Relaxed surfaces of NTaZr (P3m1)

Miller indices refer to the conventional cell with roughly a = 3.2 Å, c = 5.0 Å. A slab's termination, or an adsorbate's site, needn't be the most stable one. Unless it was free, the lattice is the bulk crystal's, which may come from another functional.

A (01-11) slab (4 N, 4 Ta and 4 Zr atoms), relaxed in RPBE with the first 6 atoms held:
12
Lattice="3.1951 0 0 -1.5976 5.799 0 0 0 22.6952" pbc="T T F"
N 0 0.02 6.295
Zr 0 4.197 6.278
Ta 1.598 1.407 6.738
Zr 1.598 5.488 8.682
N 1.598 1.312 8.85
Ta 0 2.818 9.082
Zr 1.598 1.011 11.106
N 0 2.624 11.282
Ta 1.598 4.121 11.47
Zr 0 2.447 13.547
Ta 0 5.412 13.71
N 1.598 4.051 13.836

A (01-11) slab (4 N, 4 Ta and 4 Zr atoms), relaxed in RPBE with the first 6 atoms held:
12
Lattice="3.1951 0 0 -1.5976 5.799 0 0 0 22.6952" pbc="T T F"
N 1.598 4.058 6.335
Ta 0 5.423 6.459
Zr 0 2.454 6.639
Ta 1.598 4.139 8.682
N 0 2.632 8.913
Zr 1.598 1.009 9.082
Ta 0 2.855 11.09
N 1.598 1.319 11.323
Zr 1.598 5.469 11.497
Ta 1.598 1.415 13.429
N 0 0.031 13.876
Zr 0 4.207 13.905

A (01-11) slab with CO added as an adsorbate (1 C, 8 N, 1 O, 8 Ta and 8 Zr atoms), relaxed in RPBE with the first 12 atoms held:
26
Lattice="1.5976 5.799 0 -6.3903 0 0 0 0 22.6952" pbc="T T F"
N -3.195 0.02 6.295
N 0 0.02 6.295
Zr -3.195 4.197 6.278
Zr 0 4.197 6.278
Ta -4.793 1.407 6.738
Ta -1.598 1.407 6.738
Zr -4.793 5.488 8.682
Zr -1.598 5.488 8.682
N -4.793 1.312 8.85
N -1.598 1.312 8.85
Ta -3.195 2.818 9.082
Ta 0 2.818 9.082
Zr -4.801 1.031 11.115
Zr -1.6 1.018 11.132
N -3.205 2.633 11.305
N -0.008 2.652 11.293
Ta -4.791 4.16 11.446
Ta -1.606 4.14 11.47
Zr -3.172 2.458 13.522
Zr -0.014 2.421 13.555
N -4.83 3.936 13.644
N -1.606 4.084 13.76
Ta -0.011 5.466 13.826
Ta -3.312 5.491 13.85
C 0.101 0.65 14.977
O -1.091 1.288 15.241

A (01-11) slab with CO added as an adsorbate (1 C, 8 N, 1 O, 8 Ta and 8 Zr atoms), relaxed in RPBE with the first 12 atoms held:
26
Lattice="1.5976 5.799 0 -6.3903 0 0 0 0 22.6952" pbc="T T F"
N -4.793 4.058 6.335
N -1.598 4.058 6.335
Ta -3.195 5.423 6.459
Ta 0 5.423 6.459
Zr -3.195 2.454 6.639
Zr 0 2.454 6.639
Ta -4.793 4.139 8.682
Ta -1.598 4.139 8.682
N -3.195 2.632 8.913
N 0 2.632 8.913
Zr -4.793 1.009 9.082
Zr -1.598 1.009 9.082
Ta -3.204 2.841 11.098
Ta 0.01 2.842 11.102
N -4.792 1.289 11.293
N -1.594 1.314 11.32
Zr -4.777 5.461 11.507
Zr -1.6 5.47 11.516
Ta -1.598 1.474 13.395
Ta -4.784 1.578 13.505
N -3.162 0.022 13.824
N -0.022 0.09 13.752
Zr 0.043 4.241 14.089
Zr -3.198 4.274 14.076
C -4.756 2.751 15.089
O -4.774 3.873 15.774
